Relaxed structures from a DFT study of these cases:
- tricarbonyl(trimethylenemethane)ruthenium adsorbed on a full inhibitor layer of butanethiol (bound by BuSH → C4H9* + S* + ½ H2; 2.7 per nm²) on bare W(110)
- the reaction Ru(tmm)(CO)3 → Ru(tmm)(CO)2* + CO* (Ru(tmm)(CO)3 = tricarbonyl(trimethylenemethane)ruthenium) at a full inhibitor layer of butanethiol (bound by BuSH → C4H9* + S* + ½ H2; 2.7 per nm²) on bare W(110)
- the reaction Ru(tmm)(CO)3 → C7H5O3Ru* + H* (by C-H scission; Ru(tmm)(CO)3 = tricarbonyl(trimethylenemethane)ruthenium) at a full inhibitor layer of butanethiol (bound by BuSH → C4H9* + S* + ½ H2; 2.7 per nm²) on bare W(110)
- the reaction [S]* + Ru(tmm)(CO)3 → [S]Ru(tmm)(CO)2* + CO (Ru(tmm)(CO)3 = tricarbonyl(trimethylenemethane)ruthenium) at a full inhibitor layer of butanethiol (bound by BuSH → C4H9* + S* + ½ H2; 2.7 per nm²) on bare W(110)
- tricarbonyl(trimethylenemethane)ruthenium adsorbed on a full inhibitor layer of butanethiol (bound by BuSH → C4H9* + S* + ½ H2; 2.7 per nm²), less one molecule per cell, on bare W(110)
- the reaction Ru(tmm)(CO)3 → Ru(tmm)(CO)2* + CO* (Ru(tmm)(CO)3 = tricarbonyl(trimethylenemethane)ruthenium) at a full inhibitor layer of butanethiol (bound by BuSH → C4H9* + S* + ½ H2; 2.7 per nm²), less one molecule per cell, on bare W(110)
- the reaction Ru(tmm)(CO)3 → C7H5O3Ru* + H* (by C-H scission; Ru(tmm)(CO)3 = tricarbonyl(trimethylenemethane)ruthenium) at a full inhibitor layer of butanethiol (bound by BuSH → C4H9* + S* + ½ H2; 2.7 per nm²), less one molecule per cell, on bare W(110)
- the reaction [S]* + Ru(tmm)(CO)3 → [S]Ru(tmm)(CO)2* + CO (Ru(tmm)(CO)3 = tricarbonyl(trimethylenemethane)ruthenium) at a full inhibitor layer of butanethiol (bound by BuSH → C4H9* + S* + ½ H2; 2.7 per nm²), less one molecule per cell, on bare W(110)

They can include metastable forms and reference structures, such as a clean host or a free molecule. Learned potentials proposed many of the starting structures, and made any amorphous part.

A slab (C23H42O3RuS4W84), relaxed in r2SCAN+rVV10 with the first 42 atoms held:
157
Lattice="12.9382 0 0 -5.9863 11.47 0 0 0 30" pbc="T T F"
W 3.862 0.273 6
W 11.586 0.819 6
W 6.373 1.365 6
W 1.159 1.912 6
W 8.883 2.458 6
W 3.669 3.004 6
W -1.545 3.55 6
W 6.179 4.096 6
W 0.965 4.643 6
W 8.69 5.189 6
W 3.476 5.735 6
W -1.738 6.281 6
W 5.986 6.827 6
W 0.772 7.374 6
W 8.497 7.92 6
W 3.283 8.466 6
W -1.931 9.012 6
W 5.793 9.558 6
W 0.579 10.104 6
W -4.635 10.651 6
W 3.09 11.197 6
W 0 0 8.235
W 7.724 0.546 8.235
W 2.51 1.092 8.235
W 10.235 1.639 8.235
W 5.021 2.185 8.235
W -0.193 2.731 8.235
W 7.531 3.277 8.235
W 2.317 3.823 8.235
W 10.042 4.37 8.235
W 4.828 4.916 8.235
W -0.386 5.462 8.235
W 7.338 6.008 8.235
W 2.124 6.554 8.235
W -3.09 7.101 8.235
W 4.635 7.647 8.235
W -0.579 8.193 8.235
W 7.145 8.739 8.235
W 1.931 9.285 8.235
W -3.283 9.832 8.235
W 4.441 10.378 8.235
W -0.772 10.924 8.235
W -1.539 3.554 10.403
W 0.963 4.617 10.446
W 3.879 0.259 10.465
W 11.597 0.825 10.475
W 6.37 1.364 10.463
W 1.173 1.913 10.482
W 8.883 2.459 10.466
W 3.67 2.972 10.486
W 6.184 4.11 10.49
W 8.702 5.195 10.457
W 3.465 5.733 10.51
W -1.746 6.28 10.491
W 5.966 6.835 10.455
W 0.771 7.377 10.485
W 8.484 7.919 10.477
W 3.269 8.481 10.472
W -1.939 9.004 10.485
W 5.788 9.57 10.482
W 0.582 10.109 10.452
W -4.627 10.665 10.508
W 3.086 11.193 10.481
W 7.79 0.539 12.632
W 10.262 1.645 12.638
W -0.243 2.749 12.612
W 7.544 3.26 12.619
W 10.058 4.295 12.623
W 4.791 4.88 12.636
W 2.043 6.538 12.616
W 7.132 8.753 12.615
W -0.765 10.909 12.62
W 0.067 0.022 12.729
W 2.619 1.057 12.693
W 5.074 2.185 12.708
W -0.413 5.435 12.652
W 7.325 6.055 12.686
W -3.116 7.1 12.7
W 4.639 7.728 12.725
W -0.59 8.245 12.655
W 1.893 9.235 12.714
W -3.317 9.778 12.733
W 4.458 10.435 12.652
W 2.304 3.832 12.8
C 9.487 0.472 14.388
C 4.406 0.874 14.409
S 1.182 2.062 14.416
S 8.509 4.693 14.383
S 5.663 6.262 14.421
S -1.412 6.78 14.404
C 2.745 7.893 14.358
C -5.066 9.913 14.401
C 2.857 4.684 14.506
H 8.362 0.277 14.556
H 5.461 2.873 14.556
H 3.941 10.91 14.619
H 3.358 0.683 14.728
H 2.27 6.934 14.682
H 3.807 7.776 14.697
H 7.18 9.096 14.745
H -2.821 9.712 14.727
H 1.527 9.756 14.735
H -5.65 10.826 14.716
H -1.053 11.384 14.701
C 4.943 2.051 15.203
C 2.16 8.976 15.27
C -3.818 9.842 15.279
H 9.397 2.312 15.52
C 9.857 1.324 15.621
H 10.937 1.485 15.628
H 4.103 2.604 15.627
O 3.051 5.04 15.608
H 6.863 1.312 15.717
H -4.029 7.755 15.741
H 2.979 9.548 15.71
H -3.694 10.797 15.8
H 0.452 7.848 15.919
C 5.998 1.725 16.245
C -3.88 8.694 16.285
H 6.796 3.733 16.428
C 1.28 8.397 16.375
H -1.746 8.476 16.537
C -0.517 3.273 16.741
O -1.321 4.092 16.744
H 0.152 10.198 16.782
C -0.164 0.367 16.872
H 8.325 0.543 16.907
C 9.407 0.693 16.942
H 5.62 0.933 16.9
Ru 0.837 1.952 16.911
H 1.88 7.662 16.923
H 8.168 8.848 16.904
H 3.866 11.169 17.042
C 6.394 2.942 17.066
O 6.255 10.828 17.057
C -2.636 8.613 17.152
H 3.534 0.978 17.258
H 3.27 3.477 17.287
C 0.76 9.465 17.321
H 5.533 3.348 17.601
H -2.499 9.522 17.741
C 2.613 0.918 17.824
H 7.154 2.684 17.804
H -2.693 7.768 17.84
H 1.58 10 17.804
C 2.372 3.332 17.867
H 9.418 2.568 18.035
H 0.135 9.029 18.101
C 9.767 1.54 18.156
H 10.846 1.579 18.307
H 1.937 4.23 18.287
H -3.596 11.421 18.259
C 2.147 2.085 18.508
H 9.316 1.133 19.064
C 0.844 1.939 19.088
H 0.566 0.985 19.52
H 0.37 2.809 19.528

A slab (C16H36S4W84), relaxed in r2SCAN+rVV10 with the first 42 atoms held:
140
Lattice="12.9382 0 0 -5.9863 11.47 0 0 0 25" pbc="T T F"
W 3.862 0.273 6
W 11.586 0.819 6
W 6.373 1.365 6
W 1.159 1.912 6
W 8.883 2.458 6
W 3.669 3.004 6
W -1.545 3.55 6
W 6.179 4.096 6
W 0.965 4.643 6
W 8.69 5.189 6
W 3.476 5.735 6
W -1.738 6.281 6
W 5.986 6.827 6
W 0.772 7.374 6
W 8.497 7.92 6
W 3.283 8.466 6
W -1.931 9.012 6
W 5.793 9.558 6
W 0.579 10.104 6
W -4.635 10.651 6
W 3.09 11.197 6
W 0 0 8.235
W 7.724 0.546 8.235
W 2.51 1.092 8.235
W 10.235 1.639 8.235
W 5.021 2.185 8.235
W -0.193 2.731 8.235
W 7.531 3.277 8.235
W 2.317 3.823 8.235
W 10.042 4.37 8.235
W 4.828 4.916 8.235
W -0.386 5.462 8.235
W 7.338 6.008 8.235
W 2.124 6.554 8.235
W -3.09 7.101 8.235
W 4.635 7.647 8.235
W -0.579 8.193 8.235
W 7.145 8.739 8.235
W 1.931 9.285 8.235
W -3.283 9.832 8.235
W 4.441 10.378 8.235
W -0.772 10.924 8.235
W -1.532 3.549 10.409
W 3.874 0.267 10.473
W 11.59 0.825 10.465
W 6.37 1.363 10.471
W 1.165 1.904 10.474
W 8.884 2.457 10.47
W 3.667 2.983 10.489
W 6.183 4.107 10.492
W 0.971 4.624 10.454
W 8.703 5.196 10.466
W 3.472 5.749 10.49
W -1.744 6.28 10.497
W 5.97 6.834 10.457
W 0.768 7.373 10.484
W 8.483 7.917 10.478
W 3.27 8.48 10.475
W -1.945 9.004 10.491
W 5.785 9.56 10.473
W 0.58 10.111 10.46
W -4.626 10.658 10.495
W 3.081 11.192 10.481
W 7.791 0.538 12.647
W 10.275 1.633 12.632
W -0.221 2.731 12.621
W 7.552 3.251 12.627
W 10.07 4.292 12.614
W 4.758 4.87 12.637
W 2.059 6.506 12.622
W 7.131 8.756 12.631
W 4.447 10.417 12.644
W -0.775 10.922 12.626
W 2.585 1.08 12.693
W 5.076 2.201 12.727
W 2.317 3.866 12.668
W -0.401 5.456 12.672
W 7.315 6.064 12.689
W -3.128 7.092 12.714
W 4.646 7.723 12.721
W -0.598 8.251 12.658
W 1.891 9.233 12.707
W -3.33 9.788 12.726
W -5.948 11.456 12.675
C 2.772 7.838 14.341
C 9.547 0.455 14.394
C 4.37 0.891 14.405
S 1.356 2.419 14.404
S 8.529 4.711 14.379
S 5.616 6.202 14.434
S -1.413 6.814 14.421
C -5.119 9.974 14.42
H 8.433 0.297 14.615
H 5.526 2.813 14.611
H 3.983 10.882 14.61
H 3.305 0.732 14.701
H 2.372 6.822 14.665
H 3.848 7.777 14.662
H 1.523 9.678 14.731
H -2.873 9.762 14.741
H 7.24 10.9 14.72
H -1.129 11.378 14.693
H 7.133 9.155 14.77
C 4.939 2.025 15.239
C 2.177 8.908 15.259
C -3.865 9.909 15.295
H 11.096 1.575 15.43
C 10.04 1.32 15.575
H 9.49 2.266 15.567
H 4.124 2.62 15.656
H 2.989 9.498 15.69
H 6.719 1.004 15.825
H -4.05 7.828 15.791
H -3.724 10.869 15.8
H 0.487 7.771 15.943
C 5.93 1.591 16.309
C -3.921 8.779 16.32
H 7.079 3.424 16.4
C 1.314 8.336 16.38
H -1.789 8.583 16.589
H 0.166 10.131 16.754
C 9.869 0.645 16.935
H 1.927 7.622 16.941
H 8.12 8.926 16.931
H 4.424 11.161 16.937
H 5.407 0.913 16.994
H 8.81 0.403 17.083
C 6.527 2.762 17.072
C -2.682 8.74 17.196
C 0.792 9.424 17.304
H 5.747 3.354 17.555
H -2.557 9.676 17.748
H 7.215 2.416 17.846
H 1.613 9.985 17.756
H 11.43 1.752 17.95
H -2.736 7.925 17.921
C 10.367 1.53 18.069
H 9.833 2.482 18.081
H 0.188 9.004 18.109
H 10.229 1.053 19.042

A slab (C23H42O3RuS4W84), relaxed in r2SCAN+rVV10 with the first 42 atoms held:
157
Lattice="12.9382 0 0 -5.9863 11.47 0 0 0 30" pbc="T T F"
W 3.862 0.273 6
W 11.586 0.819 6
W 6.373 1.365 6
W 1.159 1.912 6
W 8.883 2.458 6
W 3.669 3.004 6
W -1.545 3.55 6
W 6.179 4.096 6
W 0.965 4.643 6
W 8.69 5.189 6
W 3.476 5.735 6
W -1.738 6.281 6
W 5.986 6.827 6
W 0.772 7.374 6
W 8.497 7.92 6
W 3.283 8.466 6
W -1.931 9.012 6
W 5.793 9.558 6
W 0.579 10.104 6
W -4.635 10.651 6
W 3.09 11.197 6
W 0 0 8.235
W 7.724 0.546 8.235
W 2.51 1.092 8.235
W 10.235 1.639 8.235
W 5.021 2.185 8.235
W -0.193 2.731 8.235
W 7.531 3.277 8.235
W 2.317 3.823 8.235
W 10.042 4.37 8.235
W 4.828 4.916 8.235
W -0.386 5.462 8.235
W 7.338 6.008 8.235
W 2.124 6.554 8.235
W -3.09 7.101 8.235
W 4.635 7.647 8.235
W -0.579 8.193 8.235
W 7.145 8.739 8.235
W 1.931 9.285 8.235
W -3.283 9.832 8.235
W 4.441 10.378 8.235
W -0.772 10.924 8.235
W 3.698 2.962 10.434
W -1.532 3.563 10.439
W 8.474 7.919 10.443
W 0.576 10.117 10.448
W 3.869 0.264 10.471
W 11.593 0.83 10.491
W 6.37 1.354 10.459
W 1.168 1.907 10.492
W 8.897 2.458 10.483
W 6.193 4.106 10.482
W 0.968 4.646 10.465
W 8.701 5.19 10.471
W 3.462 5.731 10.496
W -1.74 6.278 10.487
W 5.962 6.829 10.451
W 0.777 7.372 10.532
W 3.257 8.477 10.469
W -1.94 9.014 10.479
W 5.794 9.573 10.455
W -4.634 10.669 10.505
W 3.086 11.195 10.47
W 7.782 0.505 12.636
W 7.538 3.215 12.616
W 2.371 3.882 12.616
W 4.812 4.881 12.621
W -3.125 7.122 12.616
W 4.658 7.684 12.601
W -0.606 8.284 12.649
W 7.149 8.712 12.582
W 4.45 10.379 12.627
W -0.796 10.931 12.629
W 2.559 1.101 12.72
W 10.269 1.627 12.654
W 5.045 2.197 12.704
W -0.199 2.728 12.675
W 10.085 4.308 12.689
W 7.378 6.019 12.707
W 1.904 9.235 12.728
W -3.346 9.808 12.695
W -0.374 5.409 12.755
W 2.088 6.663 12.793
W -5.971 11.451 12.781
C 1.545 4.786 14.102
C 9.483 0.343 14.36
C 4.363 0.913 14.413
S 8.421 4.552 14.417
S 5.57 6.321 14.398
S -1.62 6.829 14.367
C -5.104 9.778 14.425
H 8.352 0.126 14.535
S 0.869 1.568 14.468
H 5.491 2.855 14.578
O 0.876 5.716 14.628
H 3.948 10.773 14.57
H 3.314 0.744 14.743
C 2.277 8.271 14.744
H 7.234 8.874 14.718
H -2.843 9.672 14.7
H -1.108 11.414 14.699
H 7.185 10.605 14.8
H 2.705 7.256 14.92
H 3.19 8.86 14.932
C 4.916 2.073 15.221
C -3.829 9.786 15.264
C 9.861 1.138 15.626
H 10.933 1.359 15.61
H 9.336 2.098 15.606
H 4.08 2.655 15.613
H -3.735 10.765 15.735
H -3.913 7.712 15.811
H 0.397 7.9 15.756
H 0.897 9.579 15.769
H 6.812 1.307 15.864
C 1.269 8.549 15.861
C 5.903 1.712 16.323
C -3.812 8.677 16.316
H 6.739 3.69 16.626
H -1.658 8.701 16.553
C -0.676 3.321 16.674
C 2.022 3.854 16.743
O -1.604 3.998 16.69
Ru 0.927 2.328 16.835
H 2.509 11.466 16.844
C 9.518 0.388 16.915
H 5.462 0.908 16.924
O 2.74 4.744 16.893
H 8.235 8.794 16.942
H 4.187 10.982 17.002
H -5.457 10.952 17.14
H 2.956 0.256 17.189
C 6.219 2.917 17.197
C 1.893 8.352 17.242
C -2.557 8.707 17.174
H 2.218 7.311 17.336
H 2.801 8.963 17.314
H 5.301 3.36 17.591
C 0.286 0.345 17.747
C 2.602 1.11 17.75
H -2.511 7.835 17.827
H -2.525 9.599 17.804
H 6.848 2.639 18.042
C 9.641 1.272 18.148
H 8.972 2.131 18.072
H 12.243 0.337 18.202
H 3.377 1.726 18.193
H 10.651 1.669 18.252
H 0.594 9.744 18.285
C 1.338 1.043 18.408
H 0.058 8.066 18.36
C 0.94 8.709 18.374
C 0.935 2.284 19.012
H 9.393 0.724 19.058
H 1.418 8.601 19.349
H -0.055 2.353 19.447
H 1.692 2.911 19.47

A slab (C22H42O2RuS4W84), relaxed in r2SCAN+rVV10 with the first 42 atoms held:
155
Lattice="12.9382 0 0 -5.9863 11.47 0 0 0 30" pbc="T T F"
W 3.862 0.273 6
W 11.586 0.819 6
W 6.373 1.365 6
W 1.159 1.912 6
W 8.883 2.458 6
W 3.669 3.004 6
W -1.545 3.55 6
W 6.179 4.096 6
W 0.965 4.643 6
W 8.69 5.189 6
W 3.476 5.735 6
W -1.738 6.281 6
W 5.986 6.827 6
W 0.772 7.374 6
W 8.497 7.92 6
W 3.283 8.466 6
W -1.931 9.012 6
W 5.793 9.558 6
W 0.579 10.104 6
W -4.635 10.651 6
W 3.09 11.197 6
W 0 0 8.235
W 7.724 0.546 8.235
W 2.51 1.092 8.235
W 10.235 1.639 8.235
W 5.021 2.185 8.235
W -0.193 2.731 8.235
W 7.531 3.277 8.235
W 2.317 3.823 8.235
W 10.042 4.37 8.235
W 4.828 4.916 8.235
W -0.386 5.462 8.235
W 7.338 6.008 8.235
W 2.124 6.554 8.235
W -3.09 7.101 8.235
W 4.635 7.647 8.235
W -0.579 8.193 8.235
W 7.145 8.739 8.235
W 1.931 9.285 8.235
W -3.283 9.832 8.235
W 4.441 10.378 8.235
W -0.772 10.924 8.235
W -1.531 3.544 10.405
W 3.875 0.267 10.473
W 11.59 0.821 10.468
W 6.374 1.366 10.472
W 1.166 1.9 10.473
W 8.882 2.456 10.473
W 3.668 2.983 10.491
W 6.185 4.108 10.492
W 0.969 4.621 10.452
W 8.702 5.197 10.46
W 3.47 5.746 10.485
W -1.747 6.28 10.5
W 5.964 6.838 10.461
W 0.766 7.371 10.476
W 8.484 7.914 10.484
W 3.268 8.482 10.476
W -1.948 9.003 10.488
W 5.784 9.561 10.479
W 0.584 10.115 10.456
W -4.626 10.656 10.497
W 3.084 11.194 10.484
W 10.28 1.623 12.645
W -0.216 2.723 12.616
W 7.56 3.266 12.632
W 10.079 4.284 12.595
W 4.758 4.878 12.639
W 2.063 6.5 12.607
W -0.596 8.257 12.635
W 7.131 8.754 12.638
W -0.772 10.927 12.619
W 7.793 0.537 12.652
W 2.585 1.087 12.711
W 5.084 2.207 12.721
W 2.318 3.867 12.665
W -0.404 5.454 12.675
W 7.304 6.064 12.684
W -3.127 7.066 12.737
W 4.646 7.724 12.722
W 1.9 9.24 12.685
W -3.33 9.78 12.725
W 4.448 10.412 12.66
W -5.947 11.446 12.677
C 9.553 0.461 14.434
C 4.388 0.894 14.398
S 1.349 2.425 14.411
S 8.58 4.797 14.368
S 5.607 6.226 14.435
S -1.357 6.858 14.424
C 2.675 7.792 14.364
C -5.08 9.953 14.429
H 8.431 0.332 14.635
H 5.519 2.845 14.571
H 2.378 6.729 14.641
H 3.323 0.737 14.701
H 3.732 7.837 14.724
H -2.812 9.762 14.681
H -5.653 10.882 14.73
H 3.961 10.892 14.683
H -1.104 11.39 14.701
H 7.189 9.132 14.801
H 1.652 9.727 14.819
C 4.941 2.05 15.207
C 1.872 8.718 15.281
C -3.797 9.91 15.259
H 9.595 2.385 15.419
H 0.885 8.278 15.433
H 11.119 1.521 15.514
C 10.032 1.394 15.575
H 4.115 2.635 15.618
H -3.644 10.884 15.728
H 6.78 1.154 15.81
H -3.874 7.842 15.838
C 5.938 1.668 16.287
C -3.772 8.817 16.324
H 6.996 3.552 16.441
H -1.616 8.809 16.52
H 3.424 9.606 16.488
C -0.45 3.833 16.616
O -1.441 4.413 16.613
C 2.54 8.979 16.63
Ru 1.191 2.916 16.81
C 2.229 4.48 16.786
H 0.708 0.066 16.866
O 2.877 5.43 16.879
H 8.597 0.603 16.968
H 5.456 0.941 16.952
C 9.647 0.907 16.975
H 2.897 8.021 17.02
H -4.652 8.95 16.964
H 3.102 0.753 17.065
C 6.414 2.877 17.075
H 10.224 0.008 17.221
C -2.501 8.879 17.157
H 1.088 10.496 17.19
C 0.449 0.888 17.523
H 5.565 3.445 17.467
C 1.567 9.61 17.615
C 2.774 1.567 17.7
H -2.444 9.817 17.718
H 9.307 2.882 17.799
H 12.381 0.875 17.916
H 7.039 2.579 17.917
H -2.457 8.056 17.871
H 0.774 8.904 17.874
C 9.851 1.969 18.048
H 10.899 2.247 18.147
H 3.56 2.099 18.224
C 1.481 1.496 18.296
H 2.066 9.91 18.538
H 9.501 1.615 19.021
C 1.085 2.695 18.983
H 0.08 2.757 19.383
H 1.839 3.257 19.521

A slab (C19H33O3RuS3W84), relaxed in r2SCAN+rVV10 with the first 42 atoms held:
143
Lattice="12.9382 0 0 -5.9863 11.47 0 0 0 27.5" pbc="T T F"
W 3.862 0.273 6
W 11.586 0.819 6
W 6.373 1.365 6
W 1.159 1.912 6
W 8.883 2.458 6
W 3.669 3.004 6
W -1.545 3.55 6
W 6.179 4.096 6
W 0.965 4.643 6
W 8.69 5.189 6
W 3.476 5.735 6
W -1.738 6.281 6
W 5.986 6.827 6
W 0.772 7.374 6
W 8.497 7.92 6
W 3.283 8.466 6
W -1.931 9.012 6
W 5.793 9.558 6
W 0.579 10.104 6
W -4.635 10.651 6
W 3.09 11.197 6
W 0 0 8.235
W 7.724 0.546 8.235
W 2.51 1.092 8.235
W 10.235 1.639 8.235
W 5.021 2.185 8.235
W -0.193 2.731 8.235
W 7.531 3.277 8.235
W 2.317 3.823 8.235
W 10.042 4.37 8.235
W 4.828 4.916 8.235
W -0.386 5.462 8.235
W 7.338 6.008 8.235
W 2.124 6.554 8.235
W -3.09 7.101 8.235
W 4.635 7.647 8.235
W -0.579 8.193 8.235
W 7.145 8.739 8.235
W 1.931 9.285 8.235
W -3.283 9.832 8.235
W 4.441 10.378 8.235
W -0.772 10.924 8.235
W 3.874 0.255 10.447
W -1.526 3.542 10.437
W 5.969 6.822 10.439
W 3.311 8.467 10.436
W 5.806 9.563 10.446
W 11.578 0.818 10.503
W 6.379 1.376 10.494
W 1.166 1.907 10.479
W 8.867 2.452 10.496
W 3.671 3.012 10.462
W 6.176 4.103 10.49
W 0.959 4.62 10.463
W 8.679 5.189 10.485
W 3.468 5.729 10.466
W -1.738 6.288 10.512
W 0.766 7.365 10.469
W 8.5 7.916 10.474
W -1.931 9.004 10.524
W 0.575 10.111 10.472
W -4.63 10.651 10.473
W 3.084 11.196 10.478
W 2.511 1.1 12.611
W 5.023 2.2 12.599
W 2.294 3.83 12.636
W 10.086 4.289 12.583
W 7.286 6.054 12.629
W 2.135 6.49 12.621
W 4.677 7.672 12.603
W 7.135 8.678 12.621
W 1.945 9.259 12.58
W -5.952 11.409 12.619
W 7.74 0.631 12.741
W 10.287 1.612 12.678
W 4.781 4.921 12.72
W -0.372 5.457 12.669
W -0.589 8.235 12.746
W -3.324 9.836 12.692
W -0.796 11.007 12.728
W -0.27 2.739 12.791
W 7.563 3.302 12.762
W -3.116 7.055 12.762
W 4.419 10.329 12.784
C 0.752 9.687 14.161
S 8.663 5.121 14.346
C 3.836 6.436 14.331
S 1.602 2.381 14.419
C -5.052 9.997 14.364
S -1.344 6.739 14.455
O -0.525 9.667 14.467
C 5.363 0.946 14.618
H 4.996 2.03 14.627
H 4.738 4.372 14.632
H 2.732 6.555 14.602
H 10.466 1.792 14.703
C 7.611 1.961 14.714
C 11.541 2.163 14.701
H 7.044 2.948 14.717
H 4.284 7.409 14.695
H 7.234 9.135 14.705
H -2.817 9.83 14.677
C 4.507 10.73 14.718
H -5.66 10.892 14.682
H 12.056 1.299 15.124
Ru 2.4 10.17 15.106
H 4.633 0.421 15.234
C 6.718 0.938 15.188
C 4.39 5.319 15.21
C -3.796 9.993 15.239
H 8.517 2.064 15.307
H -2.108 4.059 15.469
H 6.309 6.222 15.505
H -3.662 10.986 15.676
C -1.413 3.27 15.764
H -0.429 3.749 15.813
H 3.57 4.875 15.784
H -3.899 7.936 15.839
O 4.455 10.988 15.892
C 5.549 5.725 16.116
C 7.119 0.02 16.227
C 2.231 8.774 16.275
C -3.809 8.916 16.322
H 6.018 4.815 16.507
H -1.664 8.81 16.614
H 0.31 10.981 16.722
H 7.847 0.427 16.931
H 4.781 7.603 16.903
O 2.034 7.804 16.883
H -4.713 9.06 16.924
H 10.204 2.205 17.102
H 12.38 0.954 17.21
C 11.152 2.753 17.157
C -2.57 8.966 17.203
C 5.131 6.634 17.264
H -2.487 9.935 17.703
C -0.721 1.865 17.789
H 10.974 3.617 17.806
H 0.233 2.395 17.858
H 4.325 6.194 17.855
H 5.979 6.816 17.927
H -2.606 8.195 17.973
H 11.928 1.56 18.796

A slab (C19H33O3RuS3W84), relaxed in r2SCAN+rVV10 with the first 42 atoms held:
143
Lattice="12.9382 0 0 -5.9863 11.47 0 0 0 27.5" pbc="T T F"
W 3.862 0.273 6
W 11.586 0.819 6
W 6.373 1.365 6
W 1.159 1.912 6
W 8.883 2.458 6
W 3.669 3.004 6
W -1.545 3.55 6
W 6.179 4.096 6
W 0.965 4.643 6
W 8.69 5.189 6
W 3.476 5.735 6
W -1.738 6.281 6
W 5.986 6.827 6
W 0.772 7.374 6
W 8.497 7.92 6
W 3.283 8.466 6
W -1.931 9.012 6
W 5.793 9.558 6
W 0.579 10.104 6
W -4.635 10.651 6
W 3.09 11.197 6
W 0 0 8.235
W 7.724 0.546 8.235
W 2.51 1.092 8.235
W 10.235 1.639 8.235
W 5.021 2.185 8.235
W -0.193 2.731 8.235
W 7.531 3.277 8.235
W 2.317 3.823 8.235
W 10.042 4.37 8.235
W 4.828 4.916 8.235
W -0.386 5.462 8.235
W 7.338 6.008 8.235
W 2.124 6.554 8.235
W -3.09 7.101 8.235
W 4.635 7.647 8.235
W -0.579 8.193 8.235
W 7.145 8.739 8.235
W 1.931 9.285 8.235
W -3.283 9.832 8.235
W 4.441 10.378 8.235
W -0.772 10.924 8.235
W 3.876 0.253 10.447
W -1.527 3.544 10.439
W 5.969 6.822 10.44
W 3.31 8.467 10.436
W 5.805 9.564 10.447
W 11.578 0.82 10.502
W 6.379 1.374 10.494
W 1.168 1.907 10.478
W 8.868 2.453 10.495
W 3.672 3.012 10.461
W 6.175 4.103 10.49
W 0.958 4.62 10.463
W 8.678 5.19 10.486
W 3.468 5.728 10.465
W -1.74 6.289 10.513
W 0.765 7.365 10.467
W 8.499 7.917 10.475
W -1.931 9.005 10.524
W 0.576 10.11 10.473
W -4.63 10.651 10.473
W 3.085 11.196 10.476
W 2.514 1.099 12.61
W 5.024 2.196 12.599
W 2.297 3.827 12.637
W 10.081 4.293 12.587
W 7.284 6.056 12.631
W 2.132 6.487 12.616
W 4.673 7.674 12.604
W 7.132 8.68 12.621
W 1.946 9.258 12.583
W -5.949 11.412 12.617
W 7.74 0.626 12.732
W 10.29 1.617 12.677
W 4.785 4.916 12.719
W -0.372 5.458 12.667
W -0.59 8.235 12.747
W -3.325 9.836 12.694
W -0.795 11.007 12.735
W -0.269 2.74 12.789
W 7.561 3.299 12.76
W -3.118 7.058 12.762
W 4.418 10.337 12.781
C 0.757 9.664 14.174
C 3.812 6.429 14.316
S 1.6 2.375 14.418
S 8.642 5.119 14.355
C -5.052 10 14.364
S -1.35 6.737 14.454
O -0.521 9.66 14.472
C 5.354 0.945 14.622
H 5.002 2.034 14.628
H 2.71 6.551 14.592
H 10.461 1.827 14.7
C 7.615 1.934 14.701
C 11.539 2.187 14.701
H 7.054 2.925 14.697
H 4.857 4.439 14.671
H 4.261 7.405 14.679
H 7.234 9.141 14.708
H -2.816 9.831 14.674
C 4.493 10.781 14.706
H -5.659 10.898 14.679
H 12.047 1.322 15.13
Ru 2.408 10.176 15.104
H 4.618 0.434 15.245
C 6.71 0.925 15.187
C 4.352 5.325 15.22
C -3.794 10 15.237
H 8.519 2.037 15.298
H -2.102 4.09 15.459
H 3.516 4.811 15.704
H 6.175 6.336 15.718
H -3.657 10.996 15.667
C -1.411 3.299 15.758
H -0.425 3.774 15.805
H -3.908 7.948 15.852
O 4.426 11.056 15.876
C 7.111 0.01 16.229
C 5.373 5.806 16.245
C 2.38 8.786 16.289
C -3.805 8.93 16.327
H 6.483 3.953 16.452
H -1.659 8.809 16.599
H 0.304 10.962 16.717
H 7.832 0.423 16.937
H 4.871 6.534 16.89
O 2.331 7.813 16.924
H -4.702 9.087 16.937
H 10.194 2.258 17.103
C 5.943 4.669 17.077
H 12.341 0.97 17.222
C 11.151 2.793 17.154
C -2.558 8.976 17.196
H 5.152 4.127 17.601
H -2.462 9.946 17.69
C -0.732 1.894 17.787
H 0.233 2.407 17.831
H 10.985 3.664 17.798
H 6.646 5.042 17.823
H -2.593 8.208 17.97
H 11.927 1.613 18.804
